Relaxed structures: Rh(001) on KCl(001) (rock salt structure)

The metal film is strained to fit the substrate, and the learned potential PET-MAD placed it. DFT then relaxed the substrate's upper half and the film's two nearest planes, with the rest of the film rigid.

The interface (15 Cl, 15 K and 52 Rh atoms), relaxed in r2SCAN+rVV10:
82
Lattice="4.4089 8.8178 0 -8.8178 4.4089 0 0 0 25.8314" pbc="T T F"
Cl 0 0 5.5
K -2.203 2.204 5.518
Cl -4.409 4.409 5.5
Cl 0 4.409 5.5
K -6.612 6.613 5.518
K -2.203 6.613 5.518
K 2.206 6.613 5.518
Cl -4.409 8.818 5.5
Cl 0 8.818 5.5
K -2.203 11.022 5.518
K 0 0 8.635
Cl -2.204 2.204 8.635
K -4.409 4.409 8.635
K 0 4.409 8.635
Cl -6.613 6.613 8.635
Cl -2.204 6.613 8.635
Cl 2.204 6.613 8.635
K -4.409 8.818 8.635
K 0 8.818 8.635
Cl -2.204 11.022 8.635
K -2.179 2.266 11.727
Cl -4.323 4.385 11.654
K 2.227 6.658 11.718
Cl -4.497 8.89 11.707
K -2.192 11.052 11.735
K -6.501 6.576 11.763
K -2.29 6.698 11.781
Cl 4.39 8.811 12.015
Cl 0.075 8.917 12.037
Cl 0.053 4.466 12.467
Rh 4.19 8.393 14.548
Rh 0.801 3.259 14.621
Rh -0.58 5.711 14.619
Rh 0.45 9.396 14.554
Rh -1.589 1.945 14.733
Rh -5.325 2.975 14.706
Rh -2.959 4.319 14.679
Rh -6.644 5.329 14.724
Rh -4.293 6.687 14.714
Rh 1.816 7.032 14.732
Rh -1.95 8.054 14.72
Rh -5.629 9.068 14.65
Rh -3.264 10.413 14.717
Rh 0.287 1.443 16.462
Rh -3.453 2.417 16.462
Rh -1.091 3.811 16.467
Rh -4.8 4.834 16.496
Rh 1.327 5.163 16.459
Rh -2.403 6.172 16.471
Rh -6.188 7.219 16.464
Rh -0.056 7.525 16.46
Rh -3.789 8.551 16.492
Rh 2.318 8.897 16.457
Rh -1.395 9.924 16.471
Rh -5.138 10.963 16.46
Rh -2.786 12.281 16.471
Rh -1.58 1.945 18.329
Rh -5.311 2.962 18.329
Rh 0.794 3.301 18.329
Rh -2.937 4.319 18.329
Rh -6.668 5.336 18.329
Rh -0.563 5.675 18.329
Rh -4.294 6.693 18.329
Rh 1.811 7.032 18.329
Rh -1.92 8.049 18.329
Rh 4.185 8.389 18.329
Rh -5.65 9.067 18.329
Rh 0.455 9.406 18.329
Rh -3.276 10.423 18.329
Rh 0.285 1.436 20.223
Rh -3.446 2.454 20.223
Rh -1.072 3.81 20.223
Rh -4.802 4.828 20.223
Rh 1.302 5.167 20.223
Rh -2.428 6.184 20.223
Rh -6.159 7.202 20.223
Rh -0.054 7.541 20.223
Rh -3.785 8.558 20.223
Rh 2.32 8.897 20.223
Rh -1.411 9.915 20.223
Rh -5.141 10.932 20.223
Rh -2.767 12.289 20.223

The substrate's slab alone (15 Cl and 15 K atoms), relaxed in r2SCAN+rVV10:
30
Lattice="4.4089 8.8178 0 -8.8178 4.4089 0 0 0 25.8314" pbc="T T F"
Cl 0 0 5.5
K -2.203 2.204 5.518
Cl -4.409 4.409 5.5
Cl 0 4.409 5.5
K -6.612 6.613 5.518
K -2.203 6.613 5.518
K 2.206 6.613 5.518
Cl -4.409 8.818 5.5
Cl 0 8.818 5.5
K -2.203 11.022 5.518
K 0 0 8.635
Cl -2.204 2.204 8.635
K -4.409 4.409 8.635
K 0 4.409 8.635
Cl -6.613 6.613 8.635
Cl -2.204 6.613 8.635
Cl 2.204 6.613 8.635
K -4.409 8.818 8.635
K 0 8.818 8.635
Cl -2.204 11.022 8.635
K -2.205 2.204 11.749
K -6.614 6.613 11.749
K -2.205 6.613 11.749
K 2.204 6.613 11.749
K -2.205 11.022 11.749
Cl 0 0 11.773
Cl -4.409 4.409 11.773
Cl 0 4.409 11.773
Cl -4.409 8.818 11.773
Cl 0 8.818 11.773

The strained film alone (52 Rh atoms), relaxed in r2SCAN+rVV10:
52
Lattice="4.4089 8.8178 0 -8.8178 4.4089 0 0 0 25.8314" pbc="T T F"
Rh -1.549 1.953 14.182
Rh -5.28 2.97 14.182
Rh 0.825 3.309 14.182
Rh -2.906 4.327 14.182
Rh -6.637 5.344 14.182
Rh -0.532 5.683 14.182
Rh -4.263 6.701 14.182
Rh 1.842 7.04 14.182
Rh -1.889 8.057 14.182
Rh -5.619 9.075 14.182
Rh 0.485 9.414 14.182
Rh -3.245 10.431 14.182
Rh -4.602 12.805 14.182
Rh 0.312 1.444 15.957
Rh -3.419 2.461 15.957
Rh -1.045 3.818 15.957
Rh -4.775 4.835 15.957
Rh 1.329 5.174 15.957
Rh -2.401 6.192 15.957
Rh -6.132 7.209 15.957
Rh -0.027 7.548 15.957
Rh -3.758 8.566 15.957
Rh 2.347 8.905 15.957
Rh -1.384 9.922 15.957
Rh -5.115 10.94 15.957
Rh -2.74 12.296 15.957
Rh -1.553 1.952 17.814
Rh -5.284 2.97 17.814
Rh 0.821 3.309 17.814
Rh -2.91 4.326 17.814
Rh -6.641 5.344 17.814
Rh -0.536 5.683 17.814
Rh -4.267 6.7 17.814
Rh 1.838 7.039 17.814
Rh -1.893 8.057 17.814
Rh -5.623 9.074 17.814
Rh 0.481 9.413 17.814
Rh -3.249 10.431 17.814
Rh -4.606 12.805 17.814
Rh 0.312 1.443 19.708
Rh -3.419 2.461 19.708
Rh -1.045 3.817 19.708
Rh -4.775 4.835 19.708
Rh 1.329 5.174 19.708
Rh -2.401 6.191 19.708
Rh -6.132 7.209 19.708
Rh -0.027 7.548 19.708
Rh -3.758 8.566 19.708
Rh 2.347 8.905 19.708
Rh -1.384 9.922 19.708
Rh -5.115 10.939 19.708
Rh -2.741 12.296 19.708
